Relaxed structures: AlAs0.1875P0.8125/AlP on AlAs0.1875P0.8125(001)

Each layer is strained to the substrate's lattice, and an alloy is one quasirandom cell.

Bulk AlP, strained in its (001) plane (AlP), relaxed in r2SCAN+rVV10:
{"group": "I-4m2", "cell": {"a": 3.89, "c": 5.428}, "sites": [["Al", "2a", 0, 0, 0], ["P", "2d", 0, 0.5, 0.75]]}

A superlattice of the two layers (48 Al, 5 As and 43 P atoms), relaxed in r2SCAN:
96
Lattice="7.7796 0 0 0 7.7796 0 0 0 32.7787" pbc="T T T"
Al 3.93 7.77 0.649
Al 7.738 -0.001 0.665
Al 0.001 3.89 0.696
Al 3.889 3.9 0.68
P 5.826 3.899 2.039
P 1.953 3.901 2.055
As 1.952 7.77 2.058
P 5.826 7.77 2.058
Al 1.989 1.986 3.437
Al 5.793 1.956 3.388
Al 5.831 5.822 3.426
Al 1.947 5.795 3.476
P 3.907 1.961 4.814
As 7.765 1.959 4.809
P 3.905 5.819 4.814
P 7.764 5.818 4.811
Al 3.899 3.892 6.198
Al 7.772 3.929 6.231
Al 7.737 7.738 6.186
Al 3.931 7.778 6.152
P 1.953 3.896 7.571
P 5.827 3.896 7.572
As 1.952 7.775 7.571
P 5.826 7.773 7.573
Al 5.835 1.953 8.925
Al 5.829 5.826 8.933
Al 1.945 1.987 8.969
Al 1.95 5.794 8.978
P 3.905 1.961 10.307
P 7.764 1.961 10.307
P 3.905 5.819 10.307
P 7.764 5.819 10.308
Al 7.739 0.001 11.643
Al 3.93 7.774 11.634
Al 3.902 3.896 11.684
Al 7.768 3.89 11.692
P 1.951 3.899 13.037
As 1.95 7.771 13.038
P 5.828 7.771 13.04
P 5.829 3.898 13.056
Al 5.793 1.943 14.389
Al 1.988 1.987 14.42
Al 5.833 5.836 14.425
Al 1.946 5.794 14.457
P 3.899 1.951 15.805
As 7.772 1.95 15.802
P 3.897 5.828 15.801
P 7.772 5.828 15.801
Al 3.9 3.893 17.17
Al 7.77 3.93 17.207
Al 0.001 7.739 17.194
Al 3.889 7.776 17.158
P 1.955 3.898 18.534
P 1.955 7.771 18.533
P 5.825 7.771 18.534
P 5.825 3.898 18.552
Al 1.946 1.945 19.884
Al 5.834 1.941 19.889
Al 1.955 5.834 19.899
Al 5.825 5.838 19.905
P 0.001 1.944 21.243
P 3.889 1.944 21.246
P 0.002 5.836 21.247
P 3.889 5.836 21.264
Al 0.001 0.001 22.603
Al 3.889 0.004 22.61
Al 0 3.889 22.602
Al 3.89 3.886 22.608
P 1.943 0.001 23.962
P 5.836 0.001 23.961
P 1.943 3.888 23.961
P 5.836 3.888 23.961
Al 1.944 1.944 25.317
Al 5.835 1.945 25.318
Al 1.945 5.835 25.316
Al 5.835 5.835 25.317
P 0.001 1.944 26.672
P 3.889 1.944 26.673
P 0.001 5.836 26.673
P 3.889 5.836 26.673
Al 0 0.001 28.03
Al 3.89 0 28.032
Al 0.004 3.889 28.024
Al 3.886 3.889 28.026
P 1.943 0.002 29.389
P 5.836 0.002 29.388
P 1.943 3.888 29.388
P 5.836 3.888 29.371
Al 1.944 1.944 30.749
Al 5.835 1.954 30.737
Al 1.94 5.835 30.742
Al 5.839 5.825 30.729
P 3.896 1.953 32.099
P 7.773 1.953 32.103
P 3.896 5.827 32.08
P 7.773 5.827 32.1
